Relaxed surfaces of W2La5SrO12Cl5 (P-1)

Miller indices refer to the conventional cell with roughly a = 9.4 Å, b = 9.4 Å, c = 10.8 Å, alpha = 90.0°, beta = 90.2°, gamma = 120.0°. A slab's termination, or an adsorbate's site, needn't be the most stable one. Unless it was free, the lattice is the bulk crystal's, which may come from another functional.

A (010) slab (20 Cl, 20 La, 48 O, 4 Sr and 8 W atoms), relaxed in r2SCAN+rVV10:
100
Lattice="9.4073 0 0 -0.0157 10.8547 0 0 0 31.1181" pbc="T T F"
Cl 6.822 6.757 7.456
Cl 7.105 1.38 7.637
La 5.936 4.081 8.48
La 5.928 9.463 8.475
O 4.233 0.122 8.817
Cl 1.275 1.401 8.898
O 4.17 2.652 8.894
O 4.004 5.476 8.937
O 4.072 8.012 8.873
Cl 8.833 4.309 9.099
Cl 8.795 9.27 9.053
Sr 2.291 9.614 9.955
La 2.394 3.942 10.052
W 4.711 1.321 10.161
W 4.575 6.791 10.189
O 6.231 0.091 10.393
O 6.226 2.598 10.406
O 6.113 5.533 10.407
O 6.115 8.014 10.409
La 8.386 1.342 10.675
La 8.276 6.801 10.755
O 3.833 0.15 11.333
O 3.819 2.638 11.382
O 3.706 5.517 11.437
O 3.712 7.999 11.372
O 0.884 5.322 11.638
O 0.879 2.843 11.67
O 0.783 8.211 11.655
O 0.769 10.699 11.66
La 5.735 4.039 12.3
La 5.648 9.511 12.348
O 7.922 2.838 12.598
O 7.924 5.313 12.615
O 7.832 8.255 12.602
O 7.829 10.735 12.607
W 9.394 4.05 12.814
W 9.298 9.522 12.816
Sr 2.338 1.264 13.019
La 2.257 6.874 12.965
Cl 5.339 1.422 13.712
Cl 5.282 6.69 13.756
Cl 3.257 9.482 14.039
O 0.507 2.876 14.233
O 0.579 5.311 14.188
O 0.452 8.239 14.198
O 0.394 10.692 14.241
La 8.059 1.357 14.829
La 8.091 6.775 14.76
Cl 6.671 4.12 15.193
Cl 6.664 9.413 15.181
Cl 2.597 1.43 15.937
Cl 2.59 6.722 15.925
La 1.202 9.486 16.289
La 1.17 4.067 16.358
O 8.868 0.151 16.877
O 8.809 2.604 16.92
O 8.682 5.531 16.93
O 8.755 7.966 16.885
Cl 6.004 1.36 17.079
Cl 3.98 4.152 17.362
Cl 3.923 9.421 17.406
Sr 6.923 9.578 18.099
La 7.005 3.968 18.153
W 9.371 1.32 18.302
W 9.274 6.792 18.304
O 1.432 0.107 18.512
O 1.429 2.588 18.516
O 1.337 5.529 18.503
O 1.339 8.004 18.52
La 3.614 1.331 18.77
La 3.527 6.804 18.818
O 8.383 8 19.448
O 8.493 0.143 19.458
O 8.479 2.632 19.463
O 8.377 5.52 19.48
O 5.55 2.844 19.746
O 5.556 5.325 19.681
O 5.442 8.204 19.736
O 5.428 10.693 19.785
La 0.985 4.042 20.363
La 0.876 9.501 20.443
O 3.147 2.828 20.71
O 3.149 5.31 20.711
O 3.035 8.244 20.713
O 3.03 10.751 20.725
W 4.686 4.052 20.929
W 4.551 9.521 20.957
La 6.868 6.9 21.066
Sr 6.97 1.229 21.163
Cl 0.429 6.533 22.019
Cl 0.466 1.573 22.065
O 5.19 2.831 22.245
O 5.257 5.366 22.181
O 5.091 8.191 22.224
Cl 7.987 9.441 22.22
O 5.029 10.721 22.302
La 3.334 1.38 22.643
La 3.326 6.762 22.638
Cl 2.157 9.463 23.481
Cl 2.439 4.085 23.663

A (1-10) slab (20 Cl, 20 La, 48 O, 4 Sr and 8 W atoms), relaxed in r2SCAN+rVV10:
100
Lattice="9.3392 0 0 0.0149 10.8547 0 0 0 31.1518" pbc="T T F"
Cl 2.375 9.448 7.455
Sr 3.377 1.208 8.398
La 3.455 6.916 8.46
O 5.137 5.349 8.737
O 5.19 2.806 8.766
Cl 8.035 4.095 8.919
O 5.27 8.196 8.886
Cl 8.114 9.479 8.905
O 5.321 10.724 8.881
Cl 0.653 6.717 9.135
Cl 0.638 1.43 9.154
La 7.016 1.357 9.939
W 4.685 4.035 10.041
La 7.032 6.798 9.962
W 4.771 9.543 10.177
O 3.161 2.879 10.339
O 3.155 5.33 10.299
O 3.234 8.242 10.381
O 3.243 10.691 10.435
La 1.043 9.493 10.723
La 0.998 4.08 10.799
O 5.607 5.314 11.237
O 5.6 2.838 11.271
O 5.666 8.267 11.352
O 5.656 10.756 11.376
O 8.403 0.125 11.643
O 8.402 2.591 11.655
O 8.465 5.548 11.716
O 8.455 8.013 11.701
La 3.682 6.767 12.228
La 3.618 1.38 12.286
O 1.451 0.167 12.529
O 1.442 2.62 12.632
O 1.5 7.975 12.627
W 9.31 1.335 12.834
O 1.494 5.542 12.764
La 6.985 4.06 12.929
W 0.014 6.806 12.903
La 7.014 9.515 13.048
Cl 4.019 9.419 13.643
Cl 4.007 4.14 13.674
Cl 5.964 1.45 14.053
Cl 5.984 6.696 14.1
O 8.772 0.149 14.165
O 8.754 2.65 14.187
O 8.82 8.015 14.244
O 8.773 5.532 14.279
La 1.247 3.989 14.811
Sr 1.356 9.585 14.85
Cl 2.659 1.378 15.167
Cl 6.701 9.491 15.985
Sr 8.003 1.284 16.302
La 8.112 6.88 16.341
O 0.54 2.854 16.908
O 0.587 5.337 16.873
O 0.605 8.219 16.965
O 0.587 10.72 16.987
Cl 3.376 4.174 17.052
Cl 3.395 9.419 17.099
Cl 5.34 1.45 17.508
Cl 5.352 6.729 17.478
La 2.345 1.354 18.104
W 0.006 4.063 18.249
La 2.375 6.809 18.223
W 0.05 9.534 18.318
O 7.866 5.327 18.387
O 7.86 2.894 18.525
O 7.918 8.249 18.52
O 7.908 10.702 18.623
La 5.677 4.102 18.924
La 5.742 9.489 18.865
O 0.895 5.321 19.436
O 0.905 2.857 19.451
O 0.958 8.278 19.497
O 0.957 10.744 19.509
O 3.704 0.113 19.776
O 3.694 2.602 19.8
O 3.752 5.555 19.915
O 3.759 8.031 19.881
La 8.317 1.376 20.429
La 8.361 6.789 20.353
O 6.117 0.178 20.717
O 6.126 2.627 20.77
O 6.199 7.99 20.813
O 6.204 5.539 20.852
W 4.589 1.326 20.975
W 4.675 6.834 21.111
La 2.328 4.071 21.19
La 2.343 9.512 21.213
Cl 8.707 4.152 22.017
Cl 8.721 9.439 21.998
Cl 1.245 1.39 22.247
Cl 1.325 6.774 22.233
O 4.038 0.145 22.271
O 4.089 2.673 22.266
O 4.222 5.52 22.415
O 4.17 8.063 22.385
La 5.905 3.953 22.692
Sr 5.982 9.661 22.754
Cl 6.985 1.421 23.697

A (100) slab (20 Cl, 20 La, 48 O, 4 Sr and 8 W atoms), relaxed in r2SCAN+rVV10:
100
Lattice="9.4045 0 0 -0.0009 10.8547 0 0 0 31.16" pbc="T T F"
Cl 2.605 1.373 7.36
Cl 2.313 6.776 7.618
La 3.388 4.045 8.479
La 3.399 9.544 8.489
O 5.373 0.075 8.848
O 5.365 2.649 8.876
Cl 8.031 6.783 8.946
O 5.176 8.068 8.922
O 5.172 5.509 8.956
Cl 0.474 3.877 9.11
Cl 0.485 9.683 9.1
W 4.787 1.344 10.124
La 6.948 4.194 10.103
La 6.973 9.386 10.088
W 4.605 6.81 10.206
O 3.276 0.155 10.302
O 3.265 2.629 10.347
O 3.111 5.525 10.428
O 3.115 8.016 10.399
Sr 1.052 1.345 10.684
La 0.96 6.801 10.722
O 5.698 0.17 11.328
O 5.62 2.619 11.375
O 5.547 7.98 11.422
O 5.47 5.563 11.48
O 8.395 2.875 11.712
O 8.451 5.342 11.715
O 8.44 8.24 11.71
O 8.392 10.706 11.705
La 3.596 3.977 12.286
Sr 3.595 9.593 12.35
O 1.416 2.85 12.646
O 1.434 5.331 12.635
O 1.378 8.218 12.662
O 1.377 10.726 12.676
W 9.378 4.049 12.856
W 9.363 9.536 12.871
La 6.993 1.363 13.042
La 7.061 6.799 13.06
Cl 3.983 1.377 13.66
Cl 5.947 4.149 14.107
Cl 5.98 9.435 14.066
O 8.834 5.309 14.247
O 8.836 2.847 14.252
O 8.799 8.274 14.272
O 8.799 10.746 14.269
La 1.275 1.344 14.824
La 1.192 6.82 14.832
Cl 2.67 4.165 15.169
Cl 2.634 9.435 15.197
Cl 6.634 1.446 15.963
Cl 6.598 6.716 15.991
La 8.076 4.061 16.328
La 7.993 9.537 16.336
O 0.469 0.135 16.891
O 0.469 2.607 16.888
O 0.434 5.572 16.913
O 0.432 8.034 16.908
Cl 3.288 1.446 17.094
Cl 3.321 6.732 17.053
Cl 5.286 9.504 17.5
La 2.207 4.082 18.1
La 2.276 9.518 18.118
W 9.309 1.346 18.289
W 9.294 6.832 18.304
O 7.891 0.155 18.484
O 7.89 2.663 18.498
O 7.834 5.55 18.525
O 7.853 8.031 18.514
Sr 5.673 1.289 18.81
La 5.672 6.904 18.874
O 0.817 5.539 19.445
O 0.873 8.006 19.448
O 0.876 0.175 19.455
O 0.828 2.641 19.45
O 3.721 2.902 19.738
O 3.798 5.318 19.68
O 3.648 8.262 19.785
O 3.57 10.711 19.832
La 8.308 4.08 20.438
Sr 8.216 9.536 20.476
O 6.157 5.356 20.732
O 6.153 2.865 20.761
O 6.003 8.252 20.813
O 5.992 10.726 20.858
W 4.663 4.071 20.954
W 4.481 9.537 21.036
La 2.295 1.495 21.072
La 2.32 6.687 21.057
Cl 8.794 7.004 22.05
Cl 8.783 1.198 22.06
O 4.092 2.813 22.238
Cl 1.237 4.098 22.214
O 4.096 5.372 22.204
O 3.903 8.232 22.284
O 3.895 10.806 22.312
La 5.869 1.337 22.671
La 5.881 6.836 22.681
Cl 6.955 4.105 23.542
Cl 6.663 9.508 23.8

A (1-20) slab (30 Cl, 30 La, 72 O, 6 Sr and 12 W atoms), relaxed in r2SCAN+rVV10:
150
Lattice="10.8547 0 0 -0.0264 16.217 0 0 0 31.8084" pbc="T T F"
Cl 6.727 14.205 7.823
Cl 1.352 14.392 7.816
Cl 9.433 0.335 8.337
Cl 4.114 0.384 8.41
La 4.048 13.814 9.147
La 9.447 13.816 9.142
O 2.792 2.928 9.746
O 5.336 2.996 9.745
O 8.181 2.807 9.817
O 10.71 2.765 9.784
La 6.782 0.728 9.88
La 1.355 0.757 9.854
Cl 9.437 6.058 10.048
La 6.905 4.592 10.341
Sr 1.194 4.696 10.324
O 0.1 12.483 10.292
O 7.989 12.381 10.404
O 2.635 12.47 10.392
O 5.457 12.345 10.502
O 5.509 14.901 10.734
O 7.98 14.914 10.73
O 0.075 14.989 10.688
O 2.559 14.991 10.698
W 4.024 2.747 11.104
W 9.532 2.608 11.187
W 1.298 13.552 11.236
W 6.77 13.467 11.301
O 2.828 1.348 11.722
O 5.307 1.362 11.692
O 8.257 1.254 11.767
O 10.749 1.258 11.796
Cl 1.377 10.045 11.837
O 8.232 3.843 12.124
O 2.872 3.93 12.112
O 5.318 3.955 12.083
O 10.676 3.816 12.164
Sr 9.589 11.389 12.241
La 3.93 11.528 12.281
Cl 1.403 6.628 12.431
Cl 6.721 6.669 12.368
La 4.022 15.547 12.542
La 9.479 15.473 12.635
O 0.125 13.376 12.688
O 2.619 13.399 12.735
O 5.504 13.335 12.824
O 7.983 13.31 12.758
Cl 4.177 8.529 13.007
Cl 9.377 8.481 13.027
La 6.754 2.545 13.5
La 9.477 5.561 13.513
La 1.368 2.57 13.572
La 4.069 5.56 13.6
Cl 1.404 15.884 13.983
Cl 6.659 15.859 14.054
O 5.311 10.996 14.417
La 1.325 8.903 14.521
O 8.196 10.929 14.487
O 10.684 10.942 14.507
O 2.829 11.03 14.464
Cl 4.12 1.58 14.574
Cl 9.408 1.571 14.565
La 6.795 8.847 14.627
O 0.149 4.337 14.875
O 7.959 4.253 14.932
La 6.855 12.855 14.858
Sr 1.252 12.956 14.878
O 5.529 4.195 15.046
O 2.6 4.305 14.959
O 5.527 6.774 15.349
O 0.1 6.854 15.307
O 2.586 6.859 15.317
Cl 9.463 14.254 15.295
O 8.005 6.785 15.353
W 6.791 5.401 15.92
W 1.318 5.479 15.868
W 9.51 10.738 15.94
W 4.037 10.816 15.888
Cl 1.366 1.963 16.514
O 2.824 9.432 16.455
O 5.301 9.443 16.459
O 8.242 9.358 16.492
O 10.729 9.363 16.502
O 8.228 11.912 16.849
O 5.299 12.022 16.762
Sr 9.577 3.261 16.931
O 10.679 11.88 16.933
O 2.869 11.964 16.876
La 3.974 3.362 16.95
La 4.034 7.37 17.182
Cl 1.421 14.646 17.243
Cl 6.708 14.637 17.234
O 7.999 5.187 17.344
O 0.144 5.275 17.302
O 2.633 5.288 17.322
La 9.504 7.314 17.287
O 5.517 5.221 17.392
Cl 9.424 0.333 17.825
Cl 4.17 0.358 17.755
La 6.76 10.657 18.208
La 9.461 13.647 18.236
La 1.352 10.656 18.296
La 4.074 13.672 18.309
Cl 1.451 7.736 18.782
Cl 6.651 7.688 18.801
O 5.325 2.882 18.984
O 8.209 2.818 19.073
O 10.703 2.841 19.12
O 2.846 2.907 19.05
La 1.35 0.744 19.173
La 6.806 0.67 19.267
Cl 4.107 9.548 19.441
Cl 9.426 9.589 19.377
La 6.898 4.689 19.528
Sr 1.239 4.827 19.567
O 0.152 12.401 19.645
O 5.51 12.262 19.725
O 7.957 12.287 19.696
O 2.597 12.374 19.684
Cl 9.451 6.172 19.971
O 0.079 14.959 20.013
O 2.571 14.963 20.042
O 5.522 14.854 20.116
O 8.001 14.869 20.086
W 4.059 2.75 20.508
W 9.531 2.665 20.573
W 1.296 13.609 20.622
W 6.805 13.47 20.705
O 8.269 1.226 21.111
O 10.753 1.228 21.12
O 2.848 1.303 21.079
O 5.32 1.316 21.075
O 5.371 3.872 21.306
O 8.193 3.747 21.417
O 2.84 3.836 21.405
O 10.728 3.734 21.517
Sr 9.635 11.521 21.484
La 3.923 11.625 21.467
Cl 1.392 10.159 21.76
La 4.046 15.489 21.928
O 2.647 13.41 21.991
O 0.118 13.452 22.025
La 9.474 15.46 21.954
O 5.493 13.221 22.063
O 8.036 13.289 22.063
La 1.382 2.401 22.667
La 6.781 2.403 22.662
Cl 6.715 15.833 23.398
Cl 1.395 15.882 23.471
Cl 9.476 1.825 23.993
Cl 4.102 2.012 23.986
